Relaxed structures from a DFT study of NH2 adsorbed on bare Ta(110)

They can include metastable forms and reference structures, such as a clean host or a free molecule. Learned potentials proposed many of the starting structures, and made any amorphous part.

A slab (H2NTa64), relaxed in r2SCAN+rVV10 with the first 32 atoms held:
67
Lattice="11.4097 0 0 -3.8032 10.7572 0 0 0 24" pbc="T T F"
Ta 0.951 1.345 5
Ta 3.803 1.345 5
Ta 6.656 1.345 5
Ta 9.508 1.345 5
Ta 0 4.034 5
Ta 2.852 4.034 5
Ta 5.705 4.034 5
Ta 8.557 4.034 5
Ta -0.951 6.723 5
Ta 1.902 6.723 5
Ta 4.754 6.723 5
Ta 7.606 6.723 5
Ta -1.902 9.412 5
Ta 0.951 9.412 5
Ta 3.803 9.412 5
Ta 6.656 9.412 5
Ta 0 0 7.329
Ta 2.852 0 7.329
Ta 5.705 0 7.329
Ta 8.557 0 7.329
Ta -0.951 2.689 7.329
Ta 1.902 2.689 7.329
Ta 4.754 2.689 7.329
Ta 7.606 2.689 7.329
Ta -1.902 5.379 7.329
Ta 0.951 5.379 7.329
Ta 3.803 5.379 7.329
Ta 6.656 5.379 7.329
Ta -2.852 8.068 7.329
Ta 0 8.068 7.329
Ta 2.852 8.068 7.329
Ta 5.705 8.068 7.329
Ta 3.798 1.35 9.64
Ta 0.004 4.031 9.648
Ta 2.854 4.03 9.635
Ta 5.716 4.028 9.649
Ta 8.568 4.028 9.648
Ta 1.902 6.72 9.647
Ta 7.622 6.717 9.644
Ta -1.908 9.415 9.639
Ta 0.946 9.416 9.649
Ta 3.808 9.412 9.647
Ta 6.66 9.41 9.637
Ta 0.948 1.349 9.65
Ta 6.66 1.344 9.654
Ta 9.509 1.338 9.65
Ta -0.945 6.719 9.651
Ta 4.757 6.717 9.688
Ta 2.802 8.11 11.84
Ta 2.841 0.002 11.875
Ta 5.691 0.01 11.889
Ta -0.938 2.673 11.889
Ta 1.906 2.712 11.882
Ta 4.771 2.675 11.866
Ta 7.636 2.692 11.893
Ta -1.886 5.351 11.898
Ta 0.959 5.39 11.889
Ta 6.706 5.37 11.891
Ta -2.824 8.057 11.873
Ta -0.016 8.08 11.891
Ta 5.763 8.066 11.936
Ta 4.755 10.721 11.897
Ta 7.589 10.747 11.88
Ta 3.801 5.323 11.971
N 5.138 6.334 13.411
H 4.711 7.143 13.893
H 5.555 5.818 14.189

A slab (H2NTa64), relaxed in r2SCAN+rVV10 with the first 32 atoms held:
67
Lattice="11.4097 0 0 -3.8032 10.7572 0 0 0 24" pbc="T T F"
Ta 0.951 1.345 5
Ta 3.803 1.345 5
Ta 6.656 1.345 5
Ta 9.508 1.345 5
Ta 0 4.034 5
Ta 2.852 4.034 5
Ta 5.705 4.034 5
Ta 8.557 4.034 5
Ta -0.951 6.723 5
Ta 1.902 6.723 5
Ta 4.754 6.723 5
Ta 7.606 6.723 5
Ta -1.902 9.412 5
Ta 0.951 9.412 5
Ta 3.803 9.412 5
Ta 6.656 9.412 5
Ta 0 0 7.329
Ta 2.852 0 7.329
Ta 5.705 0 7.329
Ta 8.557 0 7.329
Ta -0.951 2.689 7.329
Ta 1.902 2.689 7.329
Ta 4.754 2.689 7.329
Ta 7.606 2.689 7.329
Ta -1.902 5.379 7.329
Ta 0.951 5.379 7.329
Ta 3.803 5.379 7.329
Ta 6.656 5.379 7.329
Ta -2.852 8.068 7.329
Ta 0 8.068 7.329
Ta 2.852 8.068 7.329
Ta 5.705 8.068 7.329
Ta 0.955 1.344 9.64
Ta 3.815 1.337 9.649
Ta 6.668 1.336 9.646
Ta 9.516 1.343 9.648
Ta -0.001 4.032 9.646
Ta 5.717 4.026 9.649
Ta -0.958 6.728 9.649
Ta 1.903 6.725 9.646
Ta 4.756 6.719 9.641
Ta 7.598 6.727 9.64
Ta -1.907 9.419 9.64
Ta 3.808 9.405 9.648
Ta 6.653 9.415 9.649
Ta 2.856 4.031 9.685
Ta 8.56 4.031 9.651
Ta 0.954 9.411 9.652
Ta 0.89 5.422 11.834
Ta 0.003 0.022 11.88
Ta 4.82 2.645 11.876
Ta -0.93 2.698 11.892
Ta 7.618 2.666 11.895
Ta 6.672 5.376 11.872
Ta 9.49 5.388 11.89
Ta 2.852 8.044 11.892
Ta -0.015 8.082 11.89
Ta 5.686 8.058 11.88
Ta 8.548 8.074 11.877
Ta -0.943 10.744 11.872
Ta 4.769 10.746 11.888
Ta 1.927 10.755 11.895
Ta 1.919 2.658 11.967
Ta 3.841 5.369 11.965
N 3.193 3.788 13.424
H 3.845 3.306 14.058
H 2.575 4.258 14.091

A slab (H2NTa64), relaxed in rev-vdW-DF2 with the first 32 atoms held:
67
Lattice="11.4314 0 0 -3.8105 10.7776 0 0 0 24.0456" pbc="T T F"
Ta 0.953 1.348 5.009
Ta 3.81 1.348 5.009
Ta 6.669 1.348 5.009
Ta 9.526 1.348 5.009
Ta 0 4.042 5.009
Ta 2.857 4.042 5.009
Ta 5.716 4.042 5.009
Ta 8.573 4.042 5.009
Ta -0.953 6.736 5.009
Ta 1.906 6.736 5.009
Ta 4.763 6.736 5.009
Ta 7.621 6.736 5.009
Ta -1.906 9.43 5.009
Ta 0.953 9.43 5.009
Ta 3.81 9.43 5.009
Ta 6.669 9.43 5.009
Ta 0 0 7.343
Ta 2.857 0 7.343
Ta 5.716 0 7.343
Ta 8.573 0 7.343
Ta -0.953 2.694 7.343
Ta 1.906 2.694 7.343
Ta 4.763 2.694 7.343
Ta 7.621 2.694 7.343
Ta -1.906 5.389 7.343
Ta 0.953 5.389 7.343
Ta 3.81 5.389 7.343
Ta 6.669 5.389 7.343
Ta -2.857 8.083 7.343
Ta 0 8.083 7.343
Ta 2.857 8.083 7.343
Ta 5.716 8.083 7.343
Ta 0.955 1.348 9.658
Ta 3.821 1.339 9.668
Ta 6.68 1.339 9.667
Ta 9.533 1.346 9.666
Ta -0.001 4.037 9.666
Ta 2.861 4.039 9.707
Ta 5.727 4.035 9.668
Ta 8.576 4.04 9.669
Ta -0.958 6.74 9.669
Ta 1.909 6.738 9.666
Ta 4.763 6.733 9.658
Ta 7.612 6.739 9.659
Ta -1.911 9.438 9.659
Ta 0.955 9.429 9.669
Ta 3.814 9.424 9.666
Ta 6.666 9.432 9.666
Ta 0.004 0.025 11.896
Ta 4.836 2.644 11.893
Ta -0.934 2.701 11.911
Ta 7.636 2.676 11.912
Ta 0.895 5.43 11.852
Ta 6.681 5.386 11.892
Ta 9.503 5.399 11.908
Ta -0.017 8.102 11.908
Ta 2.858 8.063 11.912
Ta 5.694 8.071 11.896
Ta 8.564 8.089 11.895
Ta -0.946 10.767 11.892
Ta 1.928 10.77 11.912
Ta 4.779 10.766 11.906
Ta 1.92 2.676 11.985
Ta 3.833 5.379 11.983
N 3.24 3.768 13.452
H 3.93 3.269 14.053
H 2.635 4.213 14.157

A slab (H2NTa64), relaxed in vdW-DF2 with the first 32 atoms held:
67
Lattice="11.7143 0 0 -3.9048 11.0444 0 0 0 24.6408" pbc="T T F"
Ta 0.976 1.381 5.133
Ta 3.905 1.381 5.133
Ta 6.834 1.381 5.133
Ta 9.762 1.381 5.133
Ta 0 4.142 5.133
Ta 2.928 4.142 5.133
Ta 5.857 4.142 5.133
Ta 8.786 4.142 5.133
Ta -0.976 6.902 5.133
Ta 1.953 6.902 5.133
Ta 4.881 6.902 5.133
Ta 7.809 6.902 5.133
Ta -1.953 9.663 5.133
Ta 0.976 9.663 5.133
Ta 3.905 9.663 5.133
Ta 6.834 9.663 5.133
Ta 0 0 7.525
Ta 2.928 0 7.525
Ta 5.857 0 7.525
Ta 8.786 0 7.525
Ta -0.976 2.761 7.525
Ta 1.953 2.761 7.525
Ta 4.881 2.761 7.525
Ta 7.809 2.761 7.525
Ta -1.953 5.523 7.525
Ta 0.976 5.523 7.525
Ta 3.905 5.523 7.525
Ta 6.834 5.523 7.525
Ta -2.928 8.283 7.525
Ta 0 8.283 7.525
Ta 2.928 8.283 7.525
Ta 5.857 8.283 7.525
Ta 0.978 1.383 9.897
Ta 3.909 1.377 9.905
Ta 6.848 1.37 9.905
Ta 9.775 1.378 9.9
Ta -0.005 4.144 9.905
Ta 5.862 4.139 9.905
Ta 8.786 4.142 9.904
Ta -0.991 6.913 9.905
Ta 1.949 6.907 9.905
Ta 4.879 6.9 9.897
Ta 7.797 6.905 9.9
Ta -1.959 9.675 9.9
Ta 0.976 9.664 9.904
Ta 3.911 9.652 9.9
Ta 6.833 9.664 9.903
Ta 2.929 4.142 9.955
Ta 4.985 2.688 12.149
Ta 0.873 5.595 12.148
Ta 0.013 0.018 12.187
Ta 2.926 0.021 12.191
Ta 7.84 2.745 12.195
Ta -0.954 2.766 12.192
Ta 6.813 5.517 12.191
Ta 9.731 5.538 12.195
Ta -0.025 8.307 12.195
Ta 2.931 8.261 12.192
Ta 5.844 8.265 12.187
Ta 8.77 8.295 12.187
Ta 1.978 11.021 12.195
Ta 4.897 11.033 12.187
Ta 1.948 2.753 12.296
Ta 3.911 5.529 12.296
N 2.939 4.135 13.838
H 3.594 3.671 14.478
H 2.286 4.596 14.481

A slab (H2NTa64), relaxed in RPBE with the first 32 atoms held:
67
Lattice="11.5683 0 0 -3.8561 10.9067 0 0 0 24.3336" pbc="T T F"
Ta 0.964 1.364 5.069
Ta 3.856 1.364 5.069
Ta 6.748 1.364 5.069
Ta 9.64 1.364 5.069
Ta 0 4.09 5.069
Ta 2.892 4.09 5.069
Ta 5.784 4.09 5.069
Ta 8.676 4.09 5.069
Ta -0.964 6.816 5.069
Ta 1.928 6.816 5.069
Ta 4.82 6.816 5.069
Ta 7.712 6.816 5.069
Ta -1.928 9.543 5.069
Ta 0.964 9.543 5.069
Ta 3.856 9.543 5.069
Ta 6.748 9.543 5.069
Ta 0 0 7.431
Ta 2.892 0 7.431
Ta 5.784 0 7.431
Ta 8.676 0 7.431
Ta -0.964 2.726 7.431
Ta 1.928 2.726 7.431
Ta 4.82 2.726 7.431
Ta 7.712 2.726 7.431
Ta -1.928 5.454 7.431
Ta 0.964 5.454 7.431
Ta 3.856 5.454 7.431
Ta 6.748 5.454 7.431
Ta -2.892 8.18 7.431
Ta 0 8.18 7.431
Ta 2.892 8.18 7.431
Ta 5.784 8.18 7.431
Ta 0.969 1.365 9.776
Ta 3.866 1.356 9.783
Ta 6.76 1.355 9.781
Ta 9.649 1.361 9.782
Ta -0.002 4.087 9.779
Ta 2.895 4.088 9.825
Ta 5.795 4.083 9.783
Ta 8.678 4.088 9.784
Ta -0.97 6.821 9.785
Ta 1.931 6.82 9.779
Ta 4.82 6.812 9.776
Ta 7.704 6.82 9.774
Ta 0.966 9.543 9.785
Ta 3.861 9.536 9.782
Ta 6.746 9.545 9.784
Ta -1.934 9.55 9.775
Ta 0.006 0.027 12.032
Ta -0.941 2.734 12.043
Ta 4.894 2.676 12.02
Ta 7.724 2.707 12.045
Ta 0.896 5.502 11.98
Ta 6.76 5.453 12.027
Ta 9.616 5.461 12.043
Ta -0.015 8.2 12.043
Ta 2.893 8.155 12.043
Ta 5.761 8.166 12.032
Ta 8.667 8.186 12.031
Ta -0.96 10.896 12.027
Ta 1.951 10.903 12.045
Ta 4.836 10.895 12.039
Ta 1.948 2.707 12.131
Ta 3.881 5.44 12.13
N 3.216 3.858 13.631
H 3.889 3.373 14.25
H 2.592 4.31 14.311
